Relaxed structures: P63/mcm Ti5Si3(10-11) on P4/mmm Ca3BN3(100)

1 cell of Ti5Si3(10-11) on 2 of Ca3BN3(100), with [1-210] along [010]; the film is strained by −1.5% and −4.7% in the plane and +2.2% along its normal. The learned potential PET-MAD placed the film on the substrate, for up to three pairs of terminations. DFT then relaxed up to 6 Å on each side of the interface, with the rest of the substrate held and the rest of the film rigid, and the same atoms of each slab alone.

The interface (14 B, 42 Ca, 42 N, 18 Si and 30 Ti atoms), relaxed in r2SCAN+rVV10:
146
Lattice="-7.0891 0 0 -3.5446 -8.0988 0 0 0 50.4" pbc="T T F"
Ca -5.311 -5.928 6.9
Ca -1.775 -2.159 6.9
N -5.314 -8.095 7.01
N -6.989 -5.393 8.543
N -3.642 -5.389 8.543
B -7.088 -4.049 8.511
B -3.542 -4.045 8.511
N -7.187 -2.707 8.54
N -3.446 -2.703 8.541
Ca -7.005 -8.094 8.634
Ca -0.079 -0.001 8.635
Ca -8.86 -5.816 10.146
Ca -5.316 -2.28 10.143
N -5.317 0 10.166
Ca -5.314 -5.805 10.321
Ca -1.772 -2.292 10.319
N -1.772 0 10.324
N -7.106 -5.389 12.045
N -3.53 -5.389 12.046
B -7.088 -4.045 12.045
B -3.543 -4.046 12.045
N -7.072 -2.701 12.045
N -3.559 -2.702 12.045
Ca -7.077 -0.001 12.045
Ca -3.555 -0.001 12.045
Ca -8.861 -5.848 13.791
Ca -5.317 -5.848 13.791
Ca -5.317 -2.25 13.791
Ca -1.772 -2.25 13.791
N -5.317 0 13.791
N -1.772 0 13.791
N -7.089 -5.396 15.564
N -3.545 -5.396 15.564
B -7.089 -4.049 15.564
B -3.545 -4.049 15.564
N -7.089 -2.703 15.564
N -3.545 -2.703 15.564
Ca -3.545 0 15.564
Ca 0 0 15.564
Ca -8.861 -5.848 17.336
Ca -5.317 -5.848 17.336
Ca -5.317 -2.25 17.336
Ca -1.772 -2.25 17.336
N -5.317 0 17.336
N -1.772 0 17.336
N -7.089 -5.396 19.108
N -3.545 -5.396 19.108
B -7.089 -4.049 19.108
B -3.545 -4.049 19.108
N -7.089 -2.703 19.108
N -3.545 -2.703 19.108
Ca -3.545 0 19.108
Ca 0 0 19.108
Ca -8.861 -5.848 20.881
Ca -5.317 -5.848 20.881
Ca -5.317 -2.25 20.881
Ca -1.772 -2.25 20.881
N -5.317 0 20.881
N -1.772 0 20.881
N -7.089 -5.396 22.653
N -3.545 -5.396 22.653
B -7.089 -4.049 22.653
B -3.545 -4.049 22.653
N -7.089 -2.703 22.653
N -3.545 -2.703 22.653
Ca -3.545 0 22.653
Ca 0 0 22.653
Ca -8.861 -5.848 24.425
Ca -5.317 -5.848 24.425
Ca -5.317 -2.25 24.425
Ca -1.772 -2.25 24.425
N -5.317 0 24.425
N -1.772 0 24.425
N -7.086 -5.383 26.1
N -3.545 -2.651 26.136
N -3.56 -5.345 26.164
B -7.096 -4.039 26.175
B -3.55 -3.993 26.16
N -7.104 -2.692 26.242
Ca -3.509 -0.027 26.213
Ca -0.035 -0.024 26.18
Ca -8.878 -5.795 27.813
Ca -5.29 -5.726 27.936
Ca -5.334 -2.257 27.943
N -5.237 -8.066 28.031
N -8.719 -8.06 28.137
Ca -1.779 -2.302 28.116
N -3.673 -3.437 29.193
N -7.236 -5.121 29.288
Ca -6.855 -7.562 29.715
Ca -7 -0.062 29.706
B -3.776 -4.593 29.842
B -7.052 -3.905 29.881
N -7.019 -2.518 29.905
N -3.845 -5.859 30.288
Ca -4.294 -2.125 31.13
Ca -8.738 -5.641 31.182
N -8.301 -7.911 31.623
Ti -7.642 -2.59 31.926
Si -6.459 -4.754 32.416
Ti -4.361 -5.927 32.463
Si -1.559 -0.341 32.452
Ti -6.058 -0.351 32.839
Si -3.029 -3.768 33.051
Ti -7.138 -7.21 33.399
Ti -5.304 -3.015 33.848
Si -9.428 -6.36 34.23
Ti -8.028 -4.215 34.261
Si -7.324 -1.827 34.622
Ti -2.787 -1.778 34.605
Ti -4.524 -7.474 34.849
Si -5.859 -5.327 34.865
Ti -3.588 -4.598 35.599
Ti -5.411 -0.587 35.688
Si -6.658 -7.933 36.178
Ti -7.988 -5.763 36.302
Ti -6.172 -3.396 36.646
Si -1.68 -3.333 36.608
Si -3.117 -6.826 36.995
Ti -0.951 -0.898 36.955
Ti -5.402 -6.11 37.591
Ti -3.599 -2.135 37.687
Si -5.884 -1.399 38.248
Ti -8.063 -7.327 38.325
Si -7.321 -4.896 38.65
Ti -2.842 -4.883 38.654
Ti -8.082 -2.473 38.971
Si -2.336 -0.288 39.06
Ti -3.584 -7.666 39.611
Ti -5.416 -3.682 39.715
Si -3.138 -2.949 40.319
Ti -4.49 -0.789 40.349
Si -8.755 -6.426 40.676
Ti -6.141 -6.437 40.699
Ti -8.022 -4.027 41.016
Si -6.671 -1.853 41.053
Ti -3.608 -5.21 41.693
Ti -1.879 -1.108 41.701
Si -5.943 -4.5 42.449
Ti -9.973 -7.932 42.471
Ti -4.573 -2.338 42.514
Si -7.382 -7.947 42.714
Si -2.362 -3.415 43.116
Ti -8.195 -5.613 43.152
Ti -5.261 -6.786 43.458
Ti -7.216 -2.463 43.515

The slab of P4/mmm Ca3BN3(100) alone (14 B, 42 Ca and 42 N atoms), relaxed in r2SCAN+rVV10:
98
Lattice="-7.0891 0 0 -3.5446 -8.0988 0 0 0 38.4" pbc="T T F"
Ca -5.311 -5.928 6.991
Ca -1.775 -2.159 6.991
N -5.314 -8.095 7.101
N -6.989 -5.393 8.634
N -3.642 -5.389 8.634
B -7.088 -4.049 8.602
B -3.542 -4.045 8.602
N -7.187 -2.707 8.631
N -3.446 -2.703 8.632
Ca -7.005 -8.094 8.724
Ca -0.079 -0.001 8.726
Ca -8.86 -5.816 10.237
Ca -5.316 -2.28 10.234
N -5.317 0 10.257
Ca -5.314 -5.805 10.412
Ca -1.772 -2.292 10.41
N -1.772 0 10.415
N -7.106 -5.389 12.136
N -3.53 -5.389 12.137
B -7.088 -4.045 12.136
B -3.543 -4.046 12.136
N -7.072 -2.701 12.136
N -3.559 -2.702 12.136
Ca -7.077 -0.001 12.136
Ca -3.555 -0.001 12.136
Ca -8.861 -5.848 13.882
Ca -5.317 -5.848 13.882
Ca -5.317 -2.25 13.882
Ca -1.772 -2.25 13.882
N -5.317 0 13.882
N -1.772 0 13.882
N -7.089 -5.396 15.654
N -3.545 -5.396 15.654
B -7.089 -4.049 15.654
B -3.545 -4.049 15.654
N -7.089 -2.703 15.654
N -3.545 -2.703 15.654
Ca -3.545 0 15.654
Ca 0 0 15.654
Ca -8.861 -5.848 17.427
Ca -5.317 -5.848 17.427
Ca -5.317 -2.25 17.427
Ca -1.772 -2.25 17.427
N -5.317 0 17.427
N -1.772 0 17.427
N -7.089 -5.396 19.199
N -3.545 -5.396 19.199
B -7.089 -4.049 19.199
B -3.545 -4.049 19.199
N -7.089 -2.703 19.199
N -3.545 -2.703 19.199
Ca -3.545 0 19.199
Ca 0 0 19.199
Ca -8.861 -5.848 20.971
Ca -5.317 -5.848 20.971
Ca -5.317 -2.25 20.971
Ca -1.772 -2.25 20.971
N -5.317 0 20.971
N -1.772 0 20.971
N -7.089 -5.396 22.744
N -3.545 -5.396 22.744
B -7.089 -4.049 22.744
B -3.545 -4.049 22.744
N -7.089 -2.703 22.744
N -3.545 -2.703 22.744
Ca -3.545 0 22.744
Ca 0 0 22.744
Ca -8.861 -5.848 24.516
Ca -5.317 -5.848 24.516
Ca -5.317 -2.25 24.516
Ca -1.772 -2.25 24.516
N -5.317 0 24.516
N -1.772 0 24.516
N -7.074 -5.396 26.266
N -3.56 -5.396 26.266
B -7.09 -4.049 26.266
B -3.545 -4.049 26.266
N -7.105 -2.702 26.265
N -3.529 -2.702 26.266
Ca -3.535 0 26.258
Ca -0.01 0 26.258
Ca -8.862 -5.816 27.981
Ca -5.318 -2.283 27.981
N -5.317 -0.001 27.994
Ca -5.318 -5.816 28.173
Ca -1.773 -2.283 28.172
N -1.773 0 28.155
Ca -7.001 -0.002 29.676
Ca -3.634 -0.002 29.676
N -7.203 -5.392 29.76
N -3.433 -5.393 29.76
B -7.09 -4.048 29.8
B -3.546 -4.049 29.801
N -6.978 -2.705 29.76
N -3.659 -2.706 29.76
N -5.318 -0.001 31.298
Ca -8.863 -5.912 31.4
Ca -5.318 -2.187 31.402

The strained slab of P63/mcm Ti5Si3(10-11) alone (18 Si and 30 Ti atoms), relaxed in r2SCAN+rVV10:
48
Lattice="-7.0891 0 0 -3.5446 -8.0988 0 0 0 25.6" pbc="T T F"
Ti -7.907 -2.678 7.087
Si -6.562 -4.944 7.268
Si -1.532 -0.306 7.511
Ti -4.284 -5.872 7.713
Si -3.112 -3.642 7.813
Ti -6.118 -0.469 7.758
Ti -7.066 -7.188 8.615
Ti -5.381 -3.04 8.573
Ti -8.144 -4.296 9.111
Si -9.402 -6.529 9.21
Si -7.348 -1.868 9.547
Ti -2.838 -1.783 9.491
Si -5.865 -5.271 9.792
Ti -4.545 -7.48 9.865
Ti -3.587 -4.603 10.46
Ti -5.4 -0.659 10.59
Si -6.655 -8.021 11.193
Ti -7.956 -5.802 11.221
Si -1.675 -3.372 11.523
Ti -6.154 -3.414 11.566
Si -3.083 -6.848 11.922
Ti -0.914 -0.95 11.907
Ti -5.383 -6.151 12.539
Ti -3.58 -2.176 12.635
Si -5.866 -1.44 13.196
Ti -8.044 -7.368 13.274
Si -7.302 -4.938 13.598
Ti -2.824 -4.924 13.602
Ti -8.063 -2.515 13.919
Si -2.318 -0.33 14.008
Ti -3.565 -7.707 14.559
Ti -5.397 -3.724 14.663
Si -3.119 -2.99 15.268
Ti -4.472 -0.83 15.297
Si -8.737 -6.467 15.624
Ti -6.122 -6.479 15.647
Ti -8.004 -4.068 15.964
Si -6.652 -1.894 16.001
Ti -3.59 -5.251 16.641
Ti -1.86 -1.149 16.649
Ti -9.954 -7.974 17.419
Si -5.924 -4.541 17.397
Ti -4.554 -2.38 17.462
Si -7.363 -7.988 17.662
Ti -8.177 -5.654 18.1
Si -2.343 -3.456 18.064
Ti -5.242 -6.827 18.406
Ti -7.197 -2.504 18.463

The interface (14 B, 42 Ca, 42 N, 18 Si and 30 Ti atoms), relaxed in r2SCAN+rVV10:
146
Lattice="-7.0891 0 0 -3.5446 -8.0988 0 0 0 50.4" pbc="T T F"
Ca -5.311 -5.928 6.509
Ca -1.775 -2.159 6.51
N -5.314 -8.095 6.619
B -7.088 -4.049 8.12
B -3.542 -4.045 8.12
N -7.187 -2.707 8.149
Ca -7.005 -8.094 8.243
N -6.989 -5.393 8.152
N -3.642 -5.389 8.153
N -3.446 -2.703 8.15
Ca -0.079 -0.001 8.244
Ca -8.86 -5.816 9.756
Ca -5.316 -2.28 9.753
N -5.317 0 9.775
Ca -5.314 -5.805 9.93
Ca -1.772 -2.292 9.928
N -1.772 0 9.933
N -7.106 -5.389 11.655
N -3.53 -5.389 11.655
B -7.088 -4.045 11.654
B -3.543 -4.046 11.655
N -7.072 -2.701 11.654
N -3.559 -2.702 11.654
Ca -7.077 -0.001 11.655
Ca -3.555 -0.001 11.654
Ca -8.861 -5.848 13.401
Ca -5.317 -5.848 13.401
Ca -5.317 -2.25 13.401
Ca -1.772 -2.25 13.401
N -5.317 0 13.401
N -1.772 0 13.401
N -7.089 -5.396 15.173
N -3.545 -5.396 15.173
B -7.089 -4.049 15.173
B -3.545 -4.049 15.173
N -7.089 -2.703 15.173
N -3.545 -2.703 15.173
Ca -3.545 0 15.173
Ca 0 0 15.173
Ca -8.861 -5.848 16.945
Ca -5.317 -5.848 16.945
Ca -5.317 -2.25 16.945
Ca -1.772 -2.25 16.945
N -5.317 0 16.945
N -1.772 0 16.945
N -7.089 -5.396 18.718
N -3.545 -5.396 18.718
B -7.089 -4.049 18.718
B -3.545 -4.049 18.718
N -7.089 -2.703 18.718
N -3.545 -2.703 18.718
Ca -3.545 0 18.718
Ca 0 0 18.718
Ca -8.861 -5.848 20.49
Ca -5.317 -5.848 20.49
Ca -5.317 -2.25 20.49
Ca -1.772 -2.25 20.49
N -5.317 0 20.49
N -1.772 0 20.49
N -7.089 -5.396 22.262
N -3.545 -5.396 22.262
B -7.089 -4.049 22.262
B -3.545 -4.049 22.262
N -7.089 -2.703 22.262
N -3.545 -2.703 22.262
Ca -3.545 0 22.262
Ca 0 0 22.262
Ca -8.861 -5.848 24.034
Ca -5.317 -5.848 24.034
Ca -5.317 -2.25 24.034
Ca -1.772 -2.25 24.034
N -5.317 0 24.034
N -1.772 0 24.034
N -7.113 -2.708 25.745
N -3.53 -2.73 25.705
Ca -7.069 -8.078 25.808
N -7.096 -5.402 25.809
N -3.536 -5.427 25.781
B -7.112 -4.053 25.778
B -3.529 -4.076 25.761
Ca -0.037 -0.006 25.79
Ca -5.303 -2.32 27.416
Ca -8.892 -5.836 27.605
Ca -5.291 -5.734 27.595
N -5.299 -8.079 27.712
Ca -1.873 -2.33 27.662
N -5.21 -0.029 27.771
N -3.775 -3.797 28.655
N -7.026 -2.709 29.029
B -7.11 -4.039 29.076
N -7.122 -5.379 29.159
Ca -6.986 -7.852 29.339
Ca -7.052 -0.144 29.328
B -3.501 -4.764 29.54
N -3.29 -5.857 30.287
Ca -5.194 -2.918 30.644
Ca -7.853 -5.309 31.444
N -3.234 -2.339 31.705
Ti -4.101 -6.319 32.14
Ti -1.789 -1.23 32.162
Si -6.503 -0.507 32.43
Ti -2.793 -3.797 33.032
Si -5.319 -4.254 33.099
Si -6.517 -7.319 33.202
Ti -4.336 -1.429 33.2
Ti -8.892 -6.775 34.015
Ti -7.092 -2.721 33.954
Ti -4.428 -7.921 34.56
Si -2.268 -2.014 34.691
Si -3.766 -5.487 34.869
Ti -6.376 -5.545 35.082
Ti -4.499 -3.08 35.293
Si -5.812 -0.902 35.346
Ti -3.533 -0.159 35.939
Ti -8.928 -4.294 36.022
Si -6.628 -3.558 36.623
Ti -0.851 -1.362 36.681
Si -5.175 -7.059 37.005
Ti -9.655 -7.044 36.981
Ti -4.429 -4.633 37.32
Si -3.061 -2.427 37.388
Ti -5.349 -1.708 37.986
Ti -7.09 -5.832 38.081
Si -2.287 -5.091 38.629
Ti -8.003 -2.913 38.706
Si -7.261 -0.488 39.029
Ti -2.78 -0.486 39.047
Ti -4.478 -6.162 39.367
Si -5.822 -3.97 39.445
Ti -3.531 -3.263 40.04
Ti -8.899 -7.378 40.087
Si -6.625 -6.653 40.709
Ti -7.974 -4.501 40.714
Si -1.598 -2.058 41.096
Ti -6.096 -2.016 41.098
Ti -4.43 -7.741 41.377
Si -3.056 -5.564 41.46
Ti -5.353 -4.817 42.05
Ti -3.54 -0.818 42.04
Si -5.852 -0.033 42.761
Ti -8.043 -5.982 42.927
Ti -2.798 -3.558 42.921
Si -7.318 -3.516 43.02
Si -5.851 -7.128 43.476
Ti -0.995 -1.175 43.508
Ti -3.591 -6.216 43.892

The strained slab of P63/mcm Ti5Si3(10-11) alone (18 Si and 30 Ti atoms), relaxed in r2SCAN+rVV10:
48
Lattice="-7.0891 0 0 -3.5446 -8.0988 0 0 0 25.6" pbc="T T F"
Ti -1.752 -1.288 6.946
Ti -4.409 -6.367 7.291
Si -6.561 -0.386 7.295
Si -5.098 -4.02 7.753
Ti -2.541 -3.982 7.903
Ti -4.411 -1.541 7.901
Si -6.599 -7.504 8.085
Ti -8.902 -6.724 8.768
Ti -7.078 -2.714 8.75
Ti -4.454 -7.895 9.416
Si -2.298 -1.968 9.358
Ti -6.35 -5.516 9.709
Si -3.756 -5.456 9.681
Ti -4.476 -3.04 10.088
Si -5.818 -0.872 10.093
Ti -3.546 -0.167 10.748
Ti -8.913 -4.267 10.79
Si -6.617 -3.567 11.38
Ti -0.864 -1.364 11.446
Ti -9.67 -7.04 11.763
Si -5.186 -7.043 11.788
Ti -4.426 -4.62 12.098
Si -3.064 -2.427 12.185
Ti -5.351 -1.7 12.76
Ti -7.093 -5.824 12.855
Si -2.29 -5.083 13.402
Ti -8.005 -2.905 13.48
Si -7.264 -0.481 13.803
Ti -2.783 -0.478 13.82
Ti -4.481 -6.155 14.14
Si -5.824 -3.962 14.219
Ti -3.534 -3.255 14.814
Ti -8.902 -7.37 14.861
Si -6.628 -6.645 15.482
Ti -7.977 -4.493 15.488
Si -1.601 -2.05 15.87
Ti -6.099 -2.009 15.872
Ti -4.433 -7.733 16.151
Si -3.059 -5.556 16.234
Ti -5.356 -4.809 16.824
Ti -3.543 -0.81 16.814
Si -5.855 -0.025 17.535
Ti -8.046 -5.974 17.7
Ti -2.8 -3.55 17.695
Si -7.321 -3.509 17.794
Si -5.854 -7.12 18.25
Ti -0.998 -1.167 18.282
Ti -3.594 -6.208 18.665

The interface (14 B, 42 Ca, 42 N, 18 Si and 30 Ti atoms), relaxed in r2SCAN+rVV10:
146
Lattice="-7.0891 0 0 -3.5446 -8.0988 0 0 0 51.2" pbc="T T F"
Ca -5.311 -5.928 6.841
Ca -1.775 -2.159 6.841
N -5.314 -8.095 6.951
N -6.989 -5.393 8.484
N -3.642 -5.389 8.484
B -7.088 -4.049 8.452
B -3.542 -4.045 8.452
N -7.187 -2.707 8.481
N -3.446 -2.703 8.482
Ca -7.005 -8.094 8.575
Ca -0.079 -0.001 8.576
Ca -8.86 -5.816 10.087
Ca -5.316 -2.28 10.084
N -5.317 0 10.107
Ca -5.314 -5.805 10.262
Ca -1.772 -2.292 10.26
N -1.772 0 10.265
N -7.106 -5.389 11.986
N -3.53 -5.389 11.987
B -7.088 -4.045 11.986
B -3.543 -4.046 11.986
N -7.072 -2.701 11.986
N -3.559 -2.702 11.986
Ca -7.077 -0.001 11.986
Ca -3.555 -0.001 11.986
Ca -8.861 -5.848 13.732
Ca -5.317 -5.848 13.732
Ca -5.317 -2.25 13.732
Ca -1.772 -2.25 13.732
N -5.317 0 13.732
N -1.772 0 13.732
N -7.089 -5.396 15.505
N -3.545 -5.396 15.505
B -7.089 -4.049 15.505
B -3.545 -4.049 15.505
N -7.089 -2.703 15.505
N -3.545 -2.703 15.505
Ca -3.545 0 15.505
Ca 0 0 15.505
Ca -8.861 -5.848 17.277
Ca -5.317 -5.848 17.277
Ca -5.317 -2.25 17.277
Ca -1.772 -2.25 17.277
N -5.317 0 17.277
N -1.772 0 17.277
N -7.089 -5.396 19.049
N -3.545 -5.396 19.049
B -7.089 -4.049 19.049
B -3.545 -4.049 19.049
N -7.089 -2.703 19.049
N -3.545 -2.703 19.049
Ca -3.545 0 19.049
Ca 0 0 19.049
Ca -8.861 -5.848 20.821
Ca -5.317 -5.848 20.821
Ca -5.317 -2.25 20.821
Ca -1.772 -2.25 20.821
N -5.317 0 20.821
N -1.772 0 20.821
N -7.089 -5.396 22.594
N -3.545 -5.396 22.594
B -7.089 -4.049 22.594
B -3.545 -4.049 22.594
N -7.089 -2.703 22.594
N -3.545 -2.703 22.594
Ca -3.545 0 22.594
Ca 0 0 22.594
Ca -8.861 -5.848 24.366
Ca -5.317 -5.848 24.366
Ca -5.317 -2.25 24.366
Ca -1.772 -2.25 24.366
N -5.317 0 24.366
N -1.772 0 24.366
Ca -7.091 -8.096 26.103
N -7.083 -5.45 26.117
B -7.095 -4.101 26.094
B -3.545 -4.046 26.139
N -7.107 -2.758 26.066
N -3.538 -2.705 26.055
Ca -3.552 -8.085 26.152
N -3.555 -5.393 26.223
Ca -5.337 -2.305 27.798
N -8.864 -8.097 27.932
Ca -8.82 -5.852 27.879
Ca -1.779 -2.301 27.919
Ca -5.36 -5.848 27.975
N -1.734 0 28.052
N -7.125 -5.32 29.416
N -3.66 -2.798 29.393
N -7.05 -2.645 29.442
B -7.12 -3.981 29.457
Ca -3.601 -0.278 29.576
Ca -7.004 -0.164 29.714
B -3.357 -3.866 30.136
N -3.172 -4.979 30.88
N -5.213 -0.238 31.267
Ca -5.64 -2.675 31.371
Ca -8.073 -5.913 31.459
Ti -3.257 -4.548 32.85
Ti -5.14 -0.253 33.078
Si -7.994 -3.7 33.381
Ti -2.157 -1.47 33.384
Si -6.536 -7.228 33.875
Ti -4.013 -7.217 34.012
Ti -5.798 -4.729 34.08
Si -4.433 -2.549 34.106
Ti -8.475 -5.965 34.882
Ti -6.761 -1.886 34.871
Si -3.68 -5.22 35.455
Ti -2.321 -3.039 35.496
Si -1.593 -0.627 35.839
Ti -4.171 -0.654 35.918
Ti -5.856 -6.284 36.21
Si -7.213 -4.12 36.249
Ti -4.927 -3.39 36.813
Ti -10.304 -7.503 36.908
Si -8.009 -6.781 37.497
Ti -2.275 -4.593 37.551
Ti -7.516 -2.169 37.886
Si -3.032 -2.179 37.9
Ti -5.826 -7.852 38.228
Si -4.463 -5.652 38.298
Ti -6.746 -4.931 38.877
Ti -4.943 -0.956 38.972
Si -0.148 -0.23 39.54
Ti -9.402 -6.145 39.583
Si -8.661 -3.713 39.934
Ti -4.186 -3.696 39.929
Si -7.222 -7.196 40.317
Ti -2.354 -1.29 40.281
Ti -4.933 -6.473 40.905
Ti -6.753 -2.495 41.015
Ti -9.357 -7.739 41.603
Si -4.47 -1.813 41.688
Si -2.997 -5.264 41.941
Ti -7.499 -5.292 41.969
Ti -2.21 -2.844 42.325
Si -0.92 -0.611 42.326
Ti -6.772 -8.003 42.9
Ti -4.956 -4.086 42.915
Si -7.226 -3.385 43.603
Ti -4.19 -6.666 43.772
Ti -5.998 -1.185 43.818
Si -8.76 -6.799 43.93
Si -3.743 -2.176 44.187
Ti -2.429 -4.431 44.365

The strained slab of P63/mcm Ti5Si3(10-11) alone (18 Si and 30 Ti atoms), relaxed in r2SCAN+rVV10:
48
Lattice="-7.0891 0 0 -3.5446 -8.0988 0 0 0 25.6" pbc="T T F"
Ti -3.154 -4.561 7.157
Ti -5.149 -0.233 7.23
Si -7.984 -3.651 7.501
Ti -2.166 -1.451 7.49
Si -6.535 -7.192 7.893
Ti -5.778 -4.69 8.145
Si -4.425 -2.517 8.136
Ti -3.985 -7.227 8.158
Ti -8.48 -5.925 8.904
Ti -6.751 -1.859 8.956
Si -3.691 -5.228 9.609
Ti -2.36 -3.037 9.598
Ti -4.21 -0.629 9.95
Si -1.613 -0.631 9.953
Ti -5.886 -6.277 10.289
Si -7.23 -4.097 10.311
Ti -4.949 -3.382 10.936
Ti -10.326 -7.506 11.039
Si -8.025 -6.771 11.577
Ti -2.274 -4.577 11.664
Ti -7.532 -2.171 11.992
Si -3.049 -2.157 11.988
Ti -5.84 -7.834 12.326
Si -4.479 -5.633 12.381
Ti -6.764 -4.923 12.973
Ti -4.961 -0.948 13.068
Si -0.166 -0.222 13.636
Ti -9.419 -6.136 13.678
Si -8.679 -3.705 14.03
Ti -4.204 -3.688 14.025
Si -7.24 -7.188 14.413
Ti -2.371 -1.282 14.377
Ti -4.951 -6.465 15.001
Ti -6.771 -2.487 15.111
Ti -9.375 -7.731 15.699
Si -4.488 -1.804 15.784
Si -3.014 -5.255 16.037
Ti -7.516 -5.284 16.065
Ti -2.227 -2.836 16.421
Si -0.938 -0.603 16.422
Ti -6.79 -7.994 16.996
Ti -4.974 -4.078 17.011
Si -7.243 -3.377 17.699
Ti -4.208 -6.658 17.868
Ti -6.016 -1.177 17.914
Si -8.777 -6.79 18.026
Si -3.761 -2.167 18.283
Ti -2.447 -4.423 18.461
